Relaxed structures: Fm-3m NaI(100) on Cmcm Ca3VN3(100)

5 cells of NaI(100) on 2 of Ca3VN3(100), with [031] along [001]; the film is strained by +2.3% and +0.0% in the plane and −0.2% along its normal. The learned potential PET-MAD placed the film on the substrate, for up to three pairs of terminations. DFT then relaxed up to 6 Å on each side of the interface, with the rest of the substrate held and the rest of the film rigid, and the same atoms of each slab alone.

The interface (72 Ca, 30 I, 72 N, 30 Na and 24 V atoms), relaxed in r2SCAN+rVV10:
228
Lattice="10.0928 0 0 0 10.3174 0 0 0 57.6" pbc="T T F"
Ca 3.779 1.052 7.151
Ca 8.826 1.052 7.151
Ca 1.253 9.262 7.154
Ca 6.3 9.262 7.154
N 1.248 1.168 7.437
N 6.294 1.168 7.437
N 3.774 9.152 7.443
N 8.82 9.152 7.443
V 1.262 2.07 8.969
V 6.308 2.07 8.969
V 3.784 8.243 8.97
V 8.83 8.243 8.97
N 1.251 3.869 9.06
N 6.298 3.869 9.06
Ca 3.778 4.103 9.068
Ca 8.825 4.103 9.068
Ca 1.256 6.209 9.058
Ca 6.302 6.209 9.058
N 3.774 6.444 9.054
N 8.821 6.444 9.054
N 1.257 1.303 10.613
N 6.304 1.303 10.613
N 3.781 9.006 10.617
N 8.828 9.006 10.617
Ca 3.783 1.162 10.775
Ca 8.83 1.162 10.775
Ca 1.259 9.144 10.776
Ca 6.305 9.144 10.776
Ca 1.256 3.953 11.422
Ca 6.302 3.953 11.422
Ca 3.779 6.368 11.421
Ca 8.825 6.368 11.421
N 3.777 3.891 11.568
N 8.823 3.891 11.568
N 1.251 6.432 11.566
N 6.297 6.432 11.566
Ca 1.262 1.119 13.193
Ca 6.308 1.119 13.193
N 3.785 1.311 13.193
N 8.831 1.311 13.193
V 3.785 3.124 13.193
V 8.831 3.124 13.193
V 1.262 7.194 13.193
V 6.308 7.194 13.193
N 1.262 9.007 13.193
N 6.308 9.007 13.193
Ca 3.785 9.199 13.193
Ca 8.831 9.199 13.193
N 3.785 3.875 14.836
N 8.831 3.875 14.836
N 1.262 6.442 14.836
N 6.308 6.442 14.836
Ca 1.262 3.966 15.008
Ca 6.308 3.966 15.008
Ca 3.785 6.351 15.008
Ca 8.831 6.351 15.008
Ca 3.785 1.192 15.625
Ca 8.831 1.192 15.625
Ca 1.262 9.125 15.625
Ca 6.308 9.125 15.625
N 1.262 1.284 15.797
N 6.308 1.284 15.797
N 3.785 9.034 15.797
N 8.831 9.034 15.797
V 1.262 2.035 17.44
V 6.308 2.035 17.44
N 1.262 3.848 17.44
N 6.308 3.848 17.44
Ca 3.785 4.04 17.44
Ca 8.831 4.04 17.44
Ca 1.262 6.277 17.44
Ca 6.308 6.277 17.44
N 3.785 6.47 17.44
N 8.831 6.47 17.44
V 3.785 8.282 17.44
V 8.831 8.282 17.44
N 1.262 1.284 19.084
N 6.308 1.284 19.084
N 3.785 9.034 19.084
N 8.831 9.034 19.084
Ca 3.785 1.192 19.256
Ca 8.831 1.192 19.256
Ca 1.262 9.125 19.256
Ca 6.308 9.125 19.256
Ca 1.262 3.966 19.873
Ca 6.308 3.966 19.873
Ca 3.785 6.351 19.873
Ca 8.831 6.351 19.873
N 3.785 3.875 20.045
N 8.831 3.875 20.045
N 1.262 6.442 20.045
N 6.308 6.442 20.045
Ca 1.262 1.119 21.688
Ca 6.308 1.119 21.688
N 3.785 1.311 21.688
N 8.831 1.311 21.688
V 3.785 3.124 21.688
V 8.831 3.124 21.688
V 1.262 7.194 21.688
V 6.308 7.194 21.688
N 1.262 9.007 21.688
N 6.308 9.007 21.688
Ca 3.785 9.199 21.688
Ca 8.831 9.199 21.688
N 3.785 3.875 23.331
N 8.831 3.875 23.331
N 1.262 6.442 23.331
N 6.308 6.442 23.331
Ca 1.262 3.966 23.504
Ca 6.308 3.966 23.504
Ca 3.785 6.351 23.504
Ca 8.831 6.351 23.504
Ca 3.785 1.192 24.12
Ca 8.831 1.192 24.12
Ca 1.262 9.125 24.12
Ca 6.308 9.125 24.12
N 1.262 1.284 24.293
N 6.308 1.284 24.293
N 3.785 9.034 24.293
N 8.831 9.034 24.293
V 1.262 2.035 25.936
V 6.308 2.035 25.936
N 1.262 3.848 25.936
N 6.308 3.848 25.936
Ca 3.785 4.04 25.936
Ca 8.831 4.04 25.936
Ca 1.262 6.277 25.936
Ca 6.308 6.277 25.936
N 3.785 6.47 25.936
N 8.831 6.47 25.936
V 3.785 8.282 25.936
V 8.831 8.282 25.936
N 1.264 1.279 27.57
N 6.311 1.266 27.564
N 8.826 9.039 27.569
N 3.778 9.053 27.563
Ca 3.779 1.228 27.719
Ca 8.841 1.183 27.724
Ca 1.247 9.135 27.724
Ca 6.314 9.093 27.719
Ca 1.268 3.98 28.371
Ca 6.304 3.974 28.363
Ca 3.788 6.342 28.363
Ca 8.819 6.339 28.376
N 8.829 3.834 28.474
N 1.261 6.485 28.471
N 3.785 3.859 28.571
N 6.304 6.458 28.579
Ca 3.799 9.265 30.043
Ca 6.292 1.056 30.053
N 3.809 1.301 30.106
V 8.835 3.072 30.114
V 1.249 7.247 30.11
N 6.277 9.021 30.103
Ca 1.294 1.072 30.168
N 8.826 1.27 30.161
V 3.784 3.094 30.214
V 6.302 7.23 30.22
N 1.261 9.051 30.171
Ca 8.79 9.251 30.181
N 8.772 3.939 31.645
N 1.267 6.381 31.641
N 3.7 3.979 31.788
N 6.357 6.355 31.803
Ca 6.291 4.099 31.887
Ca 3.775 6.233 31.876
Ca 1.225 4.129 32.007
Ca 8.858 6.187 32.04
Na 1.201 8.475 32.89
Na 8.876 1.923 32.994
I 1.828 1.151 33.724
I 8.287 9.19 33.694
Na 6.564 6.705 34.315
Na 3.427 3.751 34.38
Na 4.89 0.059 34.486
I 6.317 2.791 34.682
I 3.668 7.528 34.676
I 0.015 5.096 34.782
I 6.958 6.286 37.546
I 3.068 4.038 37.597
I 5.002 10.316 37.632
Na 1.908 0.984 37.701
Na 8.099 9.336 37.693
I 9.076 2.037 37.755
Na 6.123 3.123 37.798
Na 10.052 5.164 37.782
Na 3.897 7.2 37.799
I 0.934 8.277 37.752
Na 5.008 0 40.895
I 1.98 1.032 40.895
Na 9.045 2.063 40.895
I 6.017 3.095 40.895
Na 2.989 4.127 40.895
I 10.054 5.159 40.895
Na 7.026 6.191 40.895
I 3.998 7.222 40.895
Na 0.971 8.254 40.895
I 8.036 9.286 40.895
I 5.008 0 44.078
Na 1.98 1.032 44.078
I 9.045 2.063 44.078
Na 6.017 3.095 44.078
I 2.989 4.127 44.078
Na 10.054 5.159 44.078
I 7.026 6.191 44.078
Na 3.998 7.222 44.078
I 0.971 8.254 44.078
Na 8.036 9.286 44.078
I 1.985 1.03 47.224
I 6.022 3.094 47.224
I 10.059 5.157 47.224
I 4.004 7.221 47.224
I 8.041 9.284 47.224
Na 5.024 0.006 47.287
Na 9.062 2.07 47.287
Na 3.006 4.133 47.287
Na 7.043 6.196 47.287
Na 0.987 8.26 47.287
Na 1.992 1.031 50.315
Na 6.029 3.095 50.315
Na 10.066 5.158 50.315
Na 4.01 7.222 50.315
Na 8.047 9.285 50.315
I 9.055 2.059 50.484
I 2.999 4.123 50.484
I 7.037 6.186 50.484
I 0.981 8.25 50.484
I 5.018 10.313 50.484

The strained slab of Fm-3m NaI(100) alone (30 I and 30 Na atoms), relaxed in r2SCAN+rVV10:
60
Lattice="10.0928 0 0 0 10.3174 0 0 0 30.24" pbc="T T F"
I 1.977 1.028 7.127
I 6.011 3.095 7.128
I 10.045 5.154 7.126
I 3.986 7.214 7.127
I 8.027 9.283 7.128
Na 9.041 2.053 7.297
Na 2.973 4.112 7.297
Na 7.022 6.183 7.299
Na 0.973 8.245 7.299
Na 5.015 10.313 7.3
Na 1.97 1.033 10.316
Na 6.005 3.093 10.309
Na 10.043 5.159 10.318
Na 3.983 7.215 10.312
Na 8.018 9.286 10.319
I 4.994 0 10.378
I 9.033 2.063 10.38
I 2.975 4.126 10.381
I 7.013 6.192 10.381
I 0.955 8.254 10.382
Na 4.988 0.002 13.525
I 1.96 1.034 13.525
Na 9.025 2.066 13.525
I 5.998 3.098 13.525
Na 2.97 4.129 13.525
I 10.035 5.161 13.525
Na 7.007 6.193 13.525
I 3.979 7.225 13.525
Na 0.951 8.256 13.525
I 8.016 9.288 13.525
I 4.988 0.002 16.708
Na 1.96 1.034 16.708
I 9.025 2.066 16.708
Na 5.998 3.098 16.708
I 2.97 4.129 16.708
Na 10.035 5.161 16.708
I 7.007 6.193 16.708
Na 3.979 7.225 16.708
I 0.951 8.256 16.708
Na 8.016 9.288 16.708
Na 5.005 0.008 19.916
I 1.966 1.032 19.854
Na 9.042 2.072 19.916
I 6.003 3.096 19.854
Na 2.986 4.135 19.916
I 10.04 5.159 19.854
Na 7.024 6.199 19.916
I 3.984 7.223 19.854
Na 0.968 8.262 19.916
I 8.021 9.286 19.854
Na 1.972 1.034 22.945
Na 6.009 3.097 22.945
Na 10.046 5.16 22.945
Na 3.991 7.224 22.945
Na 8.028 9.287 22.945
I 9.036 2.062 23.114
I 2.98 4.125 23.114
I 7.017 6.189 23.114
I 0.962 8.252 23.114
I 4.999 10.316 23.114
